Relaxed surfaces of STaN (P213)

Miller indices refer to the conventional cell with roughly a = 5.5 Å. A slab's termination, or an adsorbate's site, needn't be the most stable one. Unless it was free, the lattice is the bulk crystal's, which may come from another functional.

A (110) slab (12 N, 12 S and 12 Ta atoms), relaxed in r2SCAN+rVV10:
36
Lattice="5.5396 0 0 0 7.8341 0 0 0 25.9692" pbc="T T F"
S 4.319 2.572 7.164
S 4.765 6.28 7.277
N 1.943 5.014 8.112
Ta 5.035 0.591 8.245
Ta 0.449 3.911 8.598
N 0.963 1.941 8.816
N 3.508 0.166 9.272
Ta 3.125 5.881 9.297
N 4.659 4.676 9.897
S 0.889 7.19 10.075
Ta 2.259 1.421 10.173
S 1.781 3.909 10.725
S 4.518 2.004 11.329
Ta 5.066 4.501 11.923
S 3.644 6.51 11.936
N 1.803 1.19 12.097
Ta 0.306 7.771 12.57
N 0.785 5.831 12.788
N 3.555 3.962 13.181
Ta 3.075 2.021 13.399
N 4.572 0.769 13.872
S 0.874 3.283 14.033
Ta 2.297 5.291 14.046
S 1.748 7.789 14.641
S 4.551 5.883 15.245
Ta 5.029 0.537 15.796
S 3.659 2.603 15.895
N 1.889 5.116 16.072
N 0.738 1.793 16.697
Ta 0.355 3.912 16.672
N 3.733 0.018 17.153
Ta 3.218 5.882 17.371
Ta 2.265 1.367 17.724
N 4.713 4.779 17.858
S 1.996 3.512 18.692
S 1.549 7.221 18.805

A (201) slab (20 N, 20 S and 20 Ta atoms), relaxed in r2SCAN+rVV10:
60
Lattice="5.5396 0 0 0 12.3868 0 0 0 26.8033" pbc="T T F"
S 1.449 5.292 7.376
S 4.455 8.333 7.353
N 1.723 11.102 7.524
N 3.265 1.574 7.619
Ta 2.319 3.164 8.22
Ta 0.457 10.082 8.448
Ta 2.858 12.343 8.528
S 0.705 1.446 8.68
Ta 5.403 6.738 8.763
S 4.563 4.139 8.995
N 1.137 8.194 9.134
N 4.598 11.299 9.204
N 3.767 6.656 10.035
N 1.962 3.608 10.089
S 1.773 10.7 10.393
Ta 2.475 8.07 10.564
S 3.631 1.235 10.722
Ta 0.383 2.63 10.888
Ta 3.247 4.859 10.981
S 1.023 6.183 11.151
Ta 5.067 11.68 11.21
S 4.639 9.101 11.477
N 0.776 0.818 11.672
N 4.687 3.853 11.903
N 1.975 8.528 12.476
N 3.622 11.532 12.622
S 1.811 3.287 12.819
Ta 2.345 0.696 12.953
S 3.737 6.21 13.176
Ta 0.435 7.582 13.339
Ta 3.205 9.759 13.464
S 0.967 11.131 13.627
Ta 5.115 4.258 13.85
S 4.581 1.667 13.984
N 0.852 5.81 14.181
N 4.745 8.813 14.328
N 1.918 1.102 14.9
N 3.546 4.137 15.131
S 1.87 8.241 15.327
Ta 2.297 5.662 15.594
S 3.793 11.158 15.652
Ta 0.478 0.095 15.822
Ta 3.153 2.325 15.915
S 0.862 3.72 16.081
Ta 5.244 9.272 16.239
S 4.543 6.642 16.41
N 4.732 1.347 16.714
N 0.997 10.686 16.769
N 1.829 6.042 17.6
N 3.907 9.148 17.669
S 1.794 0.816 17.809
Ta 2.634 10.603 18.04
S 3.474 3.509 18.124
Ta 0.088 4.999 18.276
Ta 3.227 7.26 18.355
Ta 5.089 1.791 18.584
N 0.495 3.38 19.184
N 4.493 6.239 19.279
S 4.219 12.049 19.427
S 1.685 9.009 19.45

A (211) slab (20 N, 20 S and 20 Ta atoms), relaxed in r2SCAN+rVV10 with the first 24 atoms held:
60
Lattice="7.8341 0 0 0 9.5948 0 0 0 27.3131" pbc="T T F"
N 3.917 4.31 11.459
N 2.723 1.112 11.652
Ta 3.35 6.165 12.014
S 0.638 8.535 11.973
N 7.07 4.31 12.783
Ta 0 6.165 12.997
S 5.237 2.138 13.104
S 3.917 8.535 13.079
Ta 6.443 9.363 13.145
Ta 1.959 0.695 13.472
S 1.959 3.18 13.472
N 1.959 6.26 13.472
N 0 1.112 13.72
N 6.64 7.508 13.914
S 4.555 5.336 14.235
Ta 7.267 2.967 14.275
N 3.153 1.112 15.044
Ta 3.917 2.967 15.258
S 0 5.336 15.34
Ta 2.526 6.165 15.406
S 1.32 8.535 15.365
N 5.876 3.062 15.734
Ta 5.876 7.091 15.734
S 5.876 9.577 15.734
S 0.78 5.491 7.488
S 4.669 6.682 7.932
N 7.324 1.115 8.344
S 2.378 9.465 8.623
Ta 0.093 2.894 8.733
Ta 6.647 6.109 8.836
N 1.938 3.003 8.997
Ta 1.92 7.194 9.016
N 0.032 7.684 9.26
N 6.546 4.239 9.385
S 4.581 2.084 9.704
Ta 7.451 9.553 9.834
N 3.148 7.493 10.535
Ta 3.876 9.453 10.719
Ta 2.543 2.97 10.789
S 1.297 5.367 10.84
S 0.05 2.151 10.996
N 5.872 9.41 11.049
Ta 5.814 3.847 11.218
S 5.916 6.391 11.225
N 2.635 4.287 16.044
N 3.92 7.473 16.117
S 0.689 2.129 16.357
Ta 3.227 9.337 16.574
N 7.081 7.578 17.314
Ta 0.043 9.463 17.446
Ta 6.584 2.86 17.657
S 3.862 2.161 17.788
Ta 2.047 3.869 17.814
S 5.311 5.148 17.886
N 1.92 9.37 17.946
S 2.085 6.215 18.128
N 6.823 1.143 18.434
N 0.206 4.003 18.424
Ta 7.432 6.038 18.543
S 7.361 6.792 20.566

A (111) slab (16 N, 16 S and 16 Ta atoms), relaxed in r2SCAN+rVV10 with the first 18 atoms held:
48
Lattice="7.8341 0 0 3.9171 6.7845 0 0 0 26.6666" pbc="T T F"
Ta 6.443 3.065 11.477
Ta 9.793 4.047 11.477
Ta 7.267 6.457 11.477
N 7.834 4.523 11.572
S 3.917 2.262 11.691
Ta 0 0 12.403
N 1.959 0.248 12.82
N 6.64 1.572 12.82
N 3.153 4.964 12.82
S 9.154 3.024 13.847
S 5.876 4.129 13.847
S 8.472 6.416 13.847
Ta 2.526 0.803 14.675
Ta 5.876 1.786 14.675
Ta 3.35 4.195 14.675
N 3.917 2.262 14.77
S 0 0 14.889
Ta 7.834 4.523 15.602
S 5.442 0.862 7.262
S 1.943 1.641 7.262
S 4.366 4.281 7.262
S 7.834 4.523 7.91
Ta 7.3 1.918 8.379
Ta 10.357 5.363 8.379
Ta 5.845 6.288 8.379
N 0 0 8.555
Ta 3.917 2.262 9.12
N 3.193 0.424 9.56
N 5.871 2.553 9.56
N 2.687 3.807 9.56
S 8.469 1.896 10.629
S 5.241 5.287 10.629
S 9.792 6.386 10.629
N 7.013 2.724 15.988
N 9.802 4.712 15.988
N 6.687 6.133 15.988
S 5.249 0.691 16.916
S 1.891 1.893 16.916
S 4.611 4.201 16.916
Ta 7.092 1.877 17.927
Ta 10.497 5.203 17.927
Ta 5.913 6.489 17.927
S 7.834 4.523 18.155
N 0 0 18.32
Ta 3.917 2.262 18.614
N 3.023 0.622 19.18
N 5.784 2.307 19.18
N 2.945 3.856 19.18

A (221) slab (24 N, 24 S and 24 Ta atoms), relaxed in r2SCAN+rVV10 with the first 29 atoms held:
72
Lattice="7.8341 0 0 3.9171 11.7512 0 0 0 26.6106" pbc="T T F"
S 5.876 1.944 11.143
N 5.876 9.681 11.212
S 1.32 0.88 11.444
S 3.917 4.783 11.423
N 3.153 7.691 11.775
Ta 3.35 2.233 11.922
S 8.472 9.367 12.367
N 3.917 0.398 12.54
Ta 9.793 11.666 12.578
Ta 7.834 2.801 12.725
N 6.64 4.427 12.698
Ta 6.443 10.72 12.846
S 5.876 7.167 12.99
N 1.959 3.153 13.058
S 9.154 6.103 13.29
S 3.917 10.005 13.27
N 7.07 1.162 13.621
Ta 3.35 7.456 13.769
S 4.555 2.839 14.214
Ta 5.876 5.137 14.425
N 3.917 5.621 14.386
N 6.64 9.649 14.544
Ta 7.834 8.023 14.571
Ta 2.526 4.192 14.692
S 1.959 0.638 14.836
N 9.793 8.375 14.905
S 7.834 3.477 15.116
S 9.154 11.326 15.137
N 7.07 6.385 15.468
S 1.549 2.98 7.327
S 5.352 2.226 7.567
S 4.311 10.736 8.37
Ta 7.287 3.233 8.494
Ta 1.919 1.187 9.045
N 2.856 5.598 8.995
S 7.715 11.188 8.982
Ta 3.993 4.13 9.132
Ta 6.356 0.152 9.241
N 7.757 1.581 9.228
S 9.679 8.511 9.208
N 5.942 4.601 9.276
S 5.346 7.637 9.369
N 3.132 2.411 9.879
Ta 7.319 8.735 10.184
S 8.477 4.159 10.542
Ta 9.87 6.421 10.59
N 7.869 6.919 10.679
Ta 3.928 9.254 10.837
N 10.525 10.93 10.841
Ta 6.453 5.547 11.015
Ta 7.313 0.884 15.672
S 4.578 8.059 15.962
Ta 5.939 10.45 16.31
N 2.728 3.129 16.428
Ta 3.855 1.459 16.483
S 9.707 5.91 16.487
N 3.952 10.879 16.513
N 5.876 1.852 16.59
Ta 10.448 9.329 16.609
S 5.16 4.769 16.829
S 7.796 8.731 17.065
N 6.987 11.677 17.308
Ta 6.965 6.265 17.554
Ta 1.769 4.111 18.019
Ta 6.362 2.972 18.081
Ta 3.759 6.674 18.111
S 8.39 1.73 18.198
N 2.824 8.377 18.2
N 7.674 4.611 18.357
N 5.607 6.917 18.658
S 4.447 2.324 19.111
N 2.862 5.211 19.053

A (311) slab (28 N, 28 S and 28 Ta atoms), relaxed in r2SCAN+rVV10 with the first 33 atoms held:
84
Lattice="7.8341 0 0 3.9171 12.9914 0 0 0 27.6803" pbc="T T F"
N 5.876 7.936 11.871
S 7.834 10.244 11.879
Ta 3.35 4.553 12.088
Ta 10.36 11.049 12.088
S 5.237 0.398 12.461
N 7.07 2.593 12.523
S 8.472 6.894 12.461
N 10.557 9.088 12.523
Ta 5.876 11.904 12.572
N 3.917 12.271 12.889
S 1.959 1.36 13.005
Ta 7.834 4.382 13.056
N 1.959 4.393 13.541
S 3.917 6.701 13.549
Ta 7.267 1.01 13.759
Ta 6.443 7.506 13.759
S 4.555 3.351 14.131
S 5.237 9.846 14.131
N 6.64 5.545 14.193
Ta 9.793 8.361 14.243
N 7.07 12.041 14.193
N 7.834 8.728 14.559
Ta 3.917 0.839 14.727
S 9.793 10.809 14.675
N 5.876 0.85 15.211
S 7.834 3.158 15.22
Ta 2.526 3.963 15.429
Ta 7.267 10.458 15.429
S 9.154 6.303 15.801
S 4.555 12.799 15.801
N 2.723 2.002 15.863
Ta 5.876 4.818 15.913
N 3.153 8.498 15.863
N 7.361 0.723 7.372
S 8.675 11.362 7.367
S 8.544 4.681 7.454
S 4.438 5.795 8.188
Ta 8.097 2.186 8.269
Ta 10.19 12.611 8.537
N 2.1 1.931 8.618
Ta 6.539 5.143 8.886
S 4.679 1.22 9.022
N 6.579 3.266 9.185
Ta 1.947 6.087 9.334
N 6.966 9.543 9.281
S 10.028 8.43 9.445
N 7.815 6.501 9.59
Ta 7.74 11.272 9.713
N 9.703 11.523 10.224
S 7.777 0.856 10.291
Ta 2.521 1.553 10.391
Ta 7.384 8.219 10.523
N 6.59 12.549 10.737
S 1.296 3.995 10.795
S 4.516 10.396 10.781
Ta 5.857 2.507 10.903
N 3.145 6.147 10.873
N 3.905 2.865 11.176
S 5.89 4.966 11.355
Ta 3.885 8.017 11.423
N 3.909 5.112 16.336
S 5.841 7.253 16.347
Ta 3.95 10.286 16.395
N 5.878 10.291 16.893
Ta 3.258 6.881 17.096
S 7.753 12.64 17.07
Ta 6.484 0.44 17.164
S 8.52 9.193 17.271
N 10.416 11.453 17.311
Ta 2.072 1.343 17.503
N 7.119 5.019 17.525
S 5.314 2.653 17.654
N 8.035 1.417 17.968
Ta 7.948 6.807 18.005
S 2.122 3.58 18.228
Ta 7.459 3.351 18.531
N 9.839 6.691 18.483
Ta 6.648 9.541 18.734
S 3.888 9.283 18.856
Ta 9.711 10.822 19.04
N 6.888 7.747 19.262
N 7.899 10.581 19.671
S 10.025 12.935 19.792
S 7.348 3.78 20.646
